Relaxed point defects in CuAl2LiTe4 (I-4)

Each is one defect in a periodic cell, named by the atoms that it adds and removes. Nearby atoms may have rearranged, and its site needn't be the most stable one. Unless it was free, the lattice is the bulk crystal's, which may come from another functional.

Ni in place of one Cu atom (Al12Cu5Li6NiTe24, charge +1, atomic moments summing to 1.7 μB), relaxed in r2SCAN+rVV10:
48
Lattice="3.065 -9.1949 -5.9869 3.065 9.1949 -5.9869 9.1949 -3.065 5.9869" pbc="T T T"
Ni 6.128 0 -11.853
Li 6.137 -3.049 -9.012
Al 9.212 -0.033 -8.96
Te 4.549 -4.566 -7.459
Te 4.562 1.527 -7.457
Te 7.687 -1.522 -7.449
Al 6.194 -6.051 -6.052
Cu 9.186 -3.063 -6.001
Cu 3.066 -3.047 -5.983
Al 6.117 0.003 -5.98
Cu 3.068 3.052 -5.992
Al 12.246 0.017 -5.944
Al 6.134 6.113 -5.949
Te 4.689 -7.669 -4.574
Te 13.701 -4.581 -4.575
Te 7.659 -4.526 -4.516
Te 4.596 -1.57 -4.519
Te 10.717 -1.579 -4.537
Te 7.653 1.578 -4.543
Te 4.595 4.537 -4.53
Li 3.056 -6.133 -3.019
Li 9.196 -6.12 -3.004
Al 6.123 -3.049 -2.991
Al 12.234 -3.03 -2.978
Li 3.058 0.008 -2.98
Li 9.167 -0.01 -3.006
Al 6.132 3.053 -3.011
Al 12.21 3.061 -2.998
Li 9.205 6.105 -2.976
Te 7.627 -7.668 -1.471
Te 4.627 -4.582 -1.474
Te 10.777 -4.589 -1.471
Te 7.609 -1.543 -1.456
Te 4.657 1.541 -1.464
Te 10.766 1.505 -1.473
Te 7.597 4.575 -1.461
Te 10.812 -10.727 -1.426
Te 1.444 -1.527 -1.43
Al 9.135 2.982 -0.054
Cu 6.122 -6.128 -0.014
Al 9.199 -3.059 -0.016
Cu 6.127 -0.007 0.003
Te 7.668 -4.636 1.434
Te 10.731 -1.498 1.449
Te 10.722 -7.584 1.467
Te 4.603 -1.493 1.469
Te 7.656 1.457 1.484
Al 9.242 0 2.986

Ni in place of one Cu atom (Al12Cu5Li6NiTe24, charge +3, atomic moments summing to 1.7 μB), relaxed in r2SCAN+rVV10:
48
Lattice="3.065 -9.1949 -5.9869 3.065 9.1949 -5.9869 9.1949 -3.065 5.9869" pbc="T T T"
Li 6.152 -3.06 -9.015
Al 9.184 -0.038 -8.956
Te 4.566 -4.56 -7.46
Te 4.573 1.554 -7.451
Te 7.674 -1.538 -7.445
Al 6.119 -6.127 -6
Cu 9.161 -3.089 -6.004
Al 6.117 0.005 -5.946
Al 12.176 0.076 -5.922
Al 6.202 6.061 -5.901
Te 4.561 -7.773 -4.563
Te 13.825 -4.482 -4.559
Te 10.701 -1.6 -4.553
Te 7.627 -4.548 -4.531
Te 4.584 -1.589 -4.523
Te 7.663 1.603 -4.541
Te 4.604 4.506 -4.529
Li 3.046 -6.123 -3.025
Li 9.2 -6.13 -3.021
Al 6.12 -3.054 -2.969
Al 12.255 -3.014 -2.975
Li 3.054 -0.009 -2.964
Li 9.176 -0.008 -3.008
Al 6.136 3.049 -2.965
Al 12.228 3.063 -2.976
Li 9.227 6.115 -2.959
Te 7.592 -7.638 -1.505
Te 4.637 -4.612 -1.489
Te 10.776 -4.593 -1.499
Te 7.625 -1.529 -1.463
Te 4.637 1.523 -1.458
Te 10.763 1.513 -1.473
Te 7.621 4.597 -1.462
Te 10.732 -10.622 -1.407
Te 1.531 -1.62 -1.392
Cu 6.119 -6.13 -0.019
Cu 12.255 -6.111 -0.015
Al 9.201 -3.067 0.012
Cu 6.129 -0.012 -0.001
Cu 12.253 -0.013 -0.009
Al 9.204 3.062 -0.007
Te 10.715 -7.559 1.447
Te 7.664 -4.659 1.436
Te 7.688 1.467 1.448
Te 4.625 -1.48 1.481
Te 10.739 -1.485 1.457
Al 9.238 0.02 2.998
Ni 9.182 -3.062 5.846

Ni in place of one Cu atom (Al12Cu5Li6NiTe24, atomic moments summing to 0.9 μB), relaxed in r2SCAN+rVV10:
48
Lattice="3.065 -9.1949 -5.9869 3.065 9.1949 -5.9869 9.1949 -3.065 5.9869" pbc="T T T"
Ni 6.133 -0.006 -11.961
Li 6.127 -3.04 -9.028
Te 4.563 -4.578 -7.456
Te 7.698 -1.511 -7.469
Te 4.544 1.522 -7.463
Al 6.151 -6.101 -6.009
Cu 3.068 -3.055 -5.981
Cu 9.195 -3.049 -6.007
Al 6.119 0.003 -6.002
Al 6.151 6.1 -5.981
Te 4.626 -7.703 -4.581
Te 13.752 -4.538 -4.58
Te 7.66 -4.528 -4.536
Te 4.606 -1.568 -4.523
Te 10.723 -1.562 -4.538
Te 7.647 1.577 -4.544
Te 4.607 4.536 -4.534
Al 6.13 -9.191 -3.017
Li 3.062 -6.145 -3.03
Li 9.191 -6.12 -3.005
Al 6.129 -3.062 -2.996
Al 12.246 -3.059 -3.015
Li 3.048 -0.01 -2.967
Li 9.171 -0.006 -3.002
Al 6.127 3.052 -3.002
Al 12.253 3.066 -2.966
Li 9.219 6.127 -2.953
Te 7.604 -7.657 -1.477
Te 4.646 -4.603 -1.478
Te 10.774 -4.585 -1.467
Te 7.609 -1.55 -1.451
Te 4.65 1.54 -1.457
Te 10.758 1.522 -1.462
Te 7.604 4.571 -1.46
Te 10.787 -10.696 -1.399
Te 1.483 -1.559 -1.406
Al 9.175 -9.16 0.006
Cu 6.134 -6.122 0.004
Al 9.198 -3.068 0
Cu 6.12 -0.014 0.014
Cu 12.253 -0.015 0.002
Al 9.169 3.033 -0.006
Te 10.71 -7.592 1.466
Te 7.678 -4.641 1.467
Te 4.597 -1.509 1.476
Te 10.713 -1.493 1.474
Te 7.661 1.467 1.475
Al 9.202 0.001 3.017

Ni in place of one Cu atom (Al12Cu5Li6NiTe24, charge +2, atomic moments summing to 2.4 μB), loosely relaxed in r2SCAN+rVV10:
48
Lattice="3.065 -9.1949 -5.9869 3.065 9.1949 -5.9869 9.1949 -3.065 5.9869" pbc="T T T"
Li 6.154 -3.058 -9.005
Al 9.186 -0.039 -8.961
Te 4.558 -4.566 -7.456
Te 7.683 -1.532 -7.433
Te 4.566 1.544 -7.447
Al 6.118 -6.128 -6.011
Cu 9.168 -3.091 -5.991
Al 6.116 0.006 -5.957
Al 12.175 0.072 -5.931
Al 6.2 6.064 -5.916
Te 4.566 -7.764 -4.555
Te 13.821 -4.495 -4.558
Te 7.624 -4.562 -4.523
Te 4.588 -1.582 -4.518
Te 10.707 -1.594 -4.541
Te 7.66 1.594 -4.537
Te 4.604 4.523 -4.523
Li 3.047 -6.126 -3.015
Li 9.201 -6.133 -3.014
Al 6.121 -3.055 -2.982
Al 12.259 -3.022 -2.982
Li 3.057 -0.004 -2.971
Li 9.176 -0.006 -3.011
Al 6.135 3.049 -2.982
Al 12.228 3.061 -2.991
Li 9.219 6.115 -2.963
Te 7.589 -7.644 -1.496
Te 4.643 -4.605 -1.486
Te 10.78 -4.59 -1.493
Te 7.619 -1.533 -1.464
Te 4.639 1.531 -1.458
Te 10.768 1.518 -1.474
Te 7.616 4.589 -1.461
Te 10.729 -10.617 -1.409
Te 1.528 -1.623 -1.399
Cu 6.122 -6.125 -0.009
Cu 12.253 -6.115 -0.003
Al 9.2 -3.065 -0.006
Cu 6.131 -0.006 0.001
Cu 12.256 -0.01 -0.002
Al 9.206 3.059 -0.023
Te 7.669 -4.645 1.443
Te 10.712 -7.579 1.456
Te 4.619 -1.483 1.48
Te 10.729 -1.49 1.458
Te 7.691 1.479 1.452
Al 9.236 0.021 2.986
Ni 9.183 -3.059 5.848

Ni in place of one Cu atom (Al32Cu15Li16NiTe64, charge -1), relaxed in r2SCAN+rVV10:
128
Lattice="0 -12.2599 -11.9737 -12.2599 0 -11.9737 12.2599 0 -11.9737" pbc="T T T"
Li 0.003 -9.215 -32.941
Te -1.586 -10.745 -31.397
Te -4.613 -10.675 -28.48
Te 1.521 -10.68 -28.482
Te -1.522 -7.705 -28.48
Li -3.069 -12.258 -26.942
Li 3.068 -12.257 -26.941
Al 0.002 -9.193 -26.948
Li -3.055 -6.117 -26.931
Te -7.623 -10.714 -25.405
Te -1.485 -10.713 -25.407
Te 4.651 -10.712 -25.407
Te -4.644 -7.671 -25.407
Te 1.482 -7.67 -25.405
Te -1.484 -4.567 -25.407
Cu 6.145 -12.255 -23.954
Al 3.068 -9.192 -23.954
Cu -0.004 -6.115 -23.956
Al -9.232 -9.227 -23.916
Al -3.065 -9.191 -23.946
Al -3.03 -3.031 -23.917
Te -10.795 -10.821 -22.536
Te -4.59 -10.772 -22.492
Te 1.545 -10.77 -22.491
Te 7.694 -10.774 -22.495
Te -7.679 -7.619 -22.495
Te -1.546 -7.61 -22.491
Te 4.589 -7.616 -22.492
Te -4.584 -4.637 -22.494
Te 1.546 -4.634 -22.496
Te -1.465 -1.439 -22.54
Al -3.067 -12.257 -20.955
Al -9.228 -12.228 -20.994
Li 6.142 -9.205 -20.963
Al -9.191 -6.137 -20.958
Al -3.072 -6.12 -20.958
Al 3.059 -6.121 -20.969
Li -0.008 -3.046 -20.97
Al -3.032 -0.033 -20.996
Li -6.138 -9.191 -20.95
Li -0.002 -9.19 -20.949
Li -6.128 -3.065 -20.949
Te -7.715 -10.741 -19.421
Te -1.58 -10.74 -19.418
Te 4.553 -10.737 -19.418
Te -10.685 -7.657 -19.426
Te 7.711 -7.65 -19.422
Te -4.55 -7.649 -19.419
Te 1.585 -7.645 -19.42
Te -7.712 -4.609 -19.418
Te -1.576 -4.603 -19.427
Te 4.55 -4.608 -19.422
Te -4.546 -1.518 -19.423
Te 1.584 -1.516 -19.425
Al -6.133 -12.25 -17.964
Cu -9.193 -9.193 -17.971
Cu -3.065 -9.193 -17.965
Cu 3.063 -9.196 -17.965
Cu 9.199 -9.198 -17.972
Al -12.25 -6.126 -17.961
Al -6.13 -6.128 -17.962
Al -0.009 -6.134 -17.962
Al 6.131 -6.128 -17.965
Cu -3.066 -3.065 -17.972
Cu 3.062 -3.06 -17.973
Al -6.125 -0.008 -17.964
Al 0 0 -17.976
Te -4.602 -10.684 -16.499
Te 1.515 -10.671 -16.502
Te -7.651 -7.707 -16.504
Te -1.522 -7.71 -16.503
Te 4.609 -7.705 -16.504
Te 1.521 -4.552 -16.508
Te -10.739 -4.546 -16.503
Te -4.61 -4.547 -16.506
Te 7.651 -4.549 -16.505
Te -7.659 -1.569 -16.496
Te -1.521 -1.578 -16.507
Te 4.611 -1.581 -16.506
Al -6.12 -9.186 -14.97
Al 6.122 -9.198 -14.962
Li -9.193 -6.123 -14.966
Li -3.068 -6.131 -14.969
Li 3.053 -6.139 -14.957
Al -6.139 -3.068 -14.97
Al -0.002 -3.065 -14.974
Al 6.136 -3.058 -14.963
Li -3.044 -12.249 -14.949
Al -0.035 -9.224 -14.934
Al -12.225 -3.032 -14.933
Te -1.432 -10.794 -13.384
Te -4.639 -7.674 -13.431
Te 1.484 -7.691 -13.433
Te -7.614 -4.585 -13.431
Te -1.481 -4.589 -13.432
Te 4.644 -4.587 -13.434
Te -10.823 -1.465 -13.383
Te -4.648 -1.545 -13.434
Te 1.487 -1.545 -13.434
Te 7.622 -1.544 -13.433
Al -3.029 -9.231 -12.014
Cu -6.127 -6.13 -11.987
Cu 0.006 -6.142 -11.981
Cu 6.13 -6.129 -11.976
Al -3.067 -3.066 -11.98
Al 3.067 -3.066 -11.972
Al -9.224 -3.028 -12.013
Cu -6.142 -0.002 -11.981
Cu 0.001 0.001 -11.981
Te -1.544 -7.624 -10.522
Te -4.588 -4.641 -10.516
Te 1.545 -4.644 -10.516
Te -7.691 -1.482 -10.52
Te -1.546 -1.486 -10.518
Te 4.59 -1.482 -10.52
Al -3.057 -6.136 -8.993
Li -6.14 -3.052 -8.987
Li -0.001 -3.066 -8.974
Al 3.067 0.001 -8.981
Te -1.583 -4.613 -7.444
Te -4.55 -1.52 -7.442
Te 1.582 -1.518 -7.444
Cu -3.058 -3.06 -5.988
Cu 3.067 -3.064 -5.989
Al 0.001 0.001 -5.975
Te -1.515 -1.582 -4.524
Li 3.04 -0.001 -2.976
Ni 0.004 -0.001 -0.008
